Relaxed point defects in UCaO4 (R-3m)

Each is one defect in a periodic cell, named by the atoms that it adds and removes. Nearby atoms may have rearranged, and its site needn't be the most stable one. Unless it was free, the lattice is the bulk crystal's, which may come from another functional.

Na in place of one Ca atom (Ca10NaO44U11, charge +1), loosely relaxed in r2SCAN:
66
Lattice="-7.7478 -2.2366 5.8723 -1.937 -7.8281 -5.8723 7.7478 -6.7098 0" pbc="T T T"
U -1.936 -7.836 -5.864
O 0.004 -8.949 -5.365
O -0.011 -11.179 -3.91
O 3.867 -11.166 -3.92
O -1.948 -7.829 -3.904
Ca 1.918 -12.3 -2.953
Ca -0.009 -8.954 -2.982
Ca -1.942 -5.569 -2.993
Ca -1.969 -12.27 -2.897
Ca -3.827 -8.921 -2.922
Ca 3.885 -8.931 -2.935
O 0.055 -6.657 -2.174
O -0.064 -13.477 -2.035
O 1.935 -10.039 -1.971
O -3.902 -6.679 -1.966
O -1.931 -10.101 -1.945
O 5.805 -10.054 -1.949
O -5.715 -10.025 -1.941
O 3.84 -6.747 -1.919
O -0.028 -8.829 -0.609
O -1.878 -5.658 -0.605
O 1.926 -5.574 -0.616
O -5.807 -12.285 -0.51
O -1.902 -12.307 -0.496
O 1.906 -12.281 -0.547
O -7.712 -8.961 -0.514
O 3.825 -8.935 -0.477
O 0.004 -2.31 -0.479
O -3.611 -8.791 -0.384
U 0.079 -6.651 -0.203
U -3.873 -13.43 -0.003
U -0.003 -13.438 -0.043
U -5.788 -10.066 0.015
U -1.89 -10.11 0.026
U 1.932 -10.025 -0.019
U 3.883 -6.706 0.017
U -3.904 -6.631 -0.008
U -1.922 -3.362 0.004
U 1.952 -3.347 -0.004
O -1.907 -14.538 0.499
O -3.867 -11.152 0.471
O 0.029 -11.116 0.473
O 5.817 -7.873 0.514
O -5.784 -7.834 0.453
O -3.849 -4.463 0.459
O 3.84 -4.471 0.51
O 1.858 -7.731 0.584
O 0.027 -4.599 0.588
O -1.652 -7.661 0.947
O -0.604 -7.074 1.806
O 1.971 -10.052 1.942
O -7.72 -6.662 1.912
O -3.926 -6.631 1.92
O -5.787 -10.067 1.955
O -1.918 -10.146 1.953
O 3.894 -6.719 1.974
O -1.928 -3.371 1.96
Ca 0.015 -11.171 2.936
Ca -5.754 -7.786 2.87
Ca -3.845 -4.477 2.943
Ca 1.983 -7.895 2.978
Na -2.087 -7.934 3.175
O -5.798 -5.553 3.902
O -1.927 -5.578 3.946
O 0.036 -8.984 3.953
O -1.942 -7.843 5.458

Na in place of one Ca atom (Ca10NaO44U11, charge +3), loosely relaxed in r2SCAN:
66
Lattice="-7.7478 -2.2366 5.8723 -1.937 -7.8281 -5.8723 7.7478 -6.7098 0" pbc="T T T"
O -0.011 -8.954 -5.38
O -0.032 -11.178 -3.945
O 3.845 -11.157 -3.934
O -1.959 -7.836 -3.923
Ca 1.88 -12.277 -2.975
Ca -0.051 -8.944 -2.994
Ca -1.956 -5.602 -3.008
Ca -1.955 -12.29 -2.909
Ca -3.826 -8.92 -2.938
Ca 3.868 -8.933 -2.941
O 0.069 -6.655 -2.204
O -0.053 -13.475 -2.02
O -1.944 -10.147 -1.987
O -3.959 -6.661 -2.025
O 5.778 -10.111 -1.934
O -5.694 -10.025 -1.93
O 1.861 -9.994 -1.939
O 3.829 -6.768 -1.907
O 1.928 -5.565 -0.651
O -1.878 -5.837 -0.563
O -5.822 -12.291 -0.523
O -1.918 -12.339 -0.5
O 1.896 -12.262 -0.546
O -7.724 -8.97 -0.515
O 3.809 -8.945 -0.47
O -0.19 -8.732 -0.546
O -0.012 -2.316 -0.505
O -3.482 -8.716 -0.373
U 0.145 -6.604 -0.229
U -3.974 -6.625 -0.077
U -0.013 -13.459 -0.046
U -3.895 -13.446 -0.008
U -1.929 -10.18 -0.031
U -5.816 -10.084 0.012
U 1.923 -10.024 -0.007
U 3.885 -6.714 0.015
U -1.94 -3.35 0.006
U 1.949 -3.331 -0.032
U -0.005 -0.018 -0.001
O -3.882 -11.147 0.437
O 0.015 -11.107 0.449
O -5.778 -7.841 0.427
O -3.849 -4.472 0.445
O -1.919 -14.549 0.494
O 5.808 -7.885 0.505
O 3.827 -4.47 0.492
O 1.831 -7.737 0.57
O 0.002 -4.612 0.554
O -1.297 -7.466 1.354
O -5.803 -10.081 1.939
O -1.94 -10.073 1.908
O 1.971 -10.054 1.934
O -7.723 -6.671 1.894
O -3.818 -6.703 1.86
O -1.929 -3.377 1.943
O 3.875 -6.723 1.96
O -0.313 -6.906 2.084
Ca -5.73 -7.792 2.84
Ca -0.009 -11.177 2.92
Ca -3.836 -4.501 2.927
Ca 2.006 -7.893 2.998
Na -2.11 -7.966 3.266
O 0.015 -8.986 3.937
O -5.795 -5.551 3.875
O -1.941 -5.605 3.938
O -1.954 -7.85 5.488

Na in place of one Ca atom (Ca10NaO44U11, charge +2, atomic moments summing to 0.9 μB), loosely relaxed in r2SCAN:
66
Lattice="-7.7478 -2.2366 5.8723 -1.937 -7.8281 -5.8723 7.7478 -6.7098 0" pbc="T T T"
O -0.012 -8.951 -5.374
O -0.033 -11.172 -3.943
O 3.849 -11.165 -3.93
O -1.967 -7.843 -3.919
Ca 1.878 -12.28 -2.98
Ca -0.057 -8.928 -2.983
Ca 3.862 -8.942 -2.951
Ca -1.948 -5.613 -3
Ca -1.95 -12.274 -2.914
Ca -3.838 -8.927 -2.948
O 0.068 -6.648 -2.2
O -0.036 -13.463 -2.02
O -1.951 -10.14 -1.998
O 5.787 -10.121 -1.953
O 1.848 -9.994 -1.95
O -3.966 -6.666 -2.032
O -5.703 -10.036 -1.946
O 3.806 -6.787 -1.917
O 1.882 -12.255 -0.554
O 1.93 -5.566 -0.64
O -5.827 -12.296 -0.532
O -1.924 -12.341 -0.522
O -7.728 -8.974 -0.526
O 3.826 -8.972 -0.492
O -0.233 -8.709 -0.53
O -1.889 -5.865 -0.549
O -0.016 -2.298 -0.514
O -3.554 -8.754 -0.397
U 0.129 -6.612 -0.218
U -0.021 -13.449 -0.051
U -3.976 -6.636 -0.079
U -3.9 -13.456 -0.014
U -1.942 -10.174 -0.035
U -5.817 -10.087 0.001
U 1.929 -10.037 -0.011
U 3.881 -6.728 0.011
U 7.734 -6.726 -0.012
U -1.943 -3.357 -0.004
U 1.946 -3.323 -0.037
O -3.889 -11.167 0.447
O -5.801 -7.838 0.438
O -1.925 -14.554 0.496
O 0.006 -11.098 0.456
O 5.797 -7.897 0.509
O 1.878 -7.777 0.527
O -0.004 -4.561 0.514
O -3.851 -4.487 0.455
O 3.818 -4.476 0.497
O -1.125 -7.345 1.565
O -5.802 -10.081 1.934
O 1.975 -10.06 1.938
O -1.958 -10.05 1.903
O -7.74 -6.653 1.89
O -3.831 -6.734 1.854
O -1.934 -3.391 1.947
O 3.866 -6.73 1.963
O -0.057 -6.776 2.123
Ca -5.756 -7.795 2.845
Ca -0.012 -11.167 2.92
Ca -3.839 -4.52 2.926
Ca 2.007 -7.895 2.995
Na -2.151 -7.998 3.269
O 0.008 -8.983 3.93
O -5.802 -5.557 3.867
O -1.945 -5.619 3.932
O -1.962 -7.866 5.48
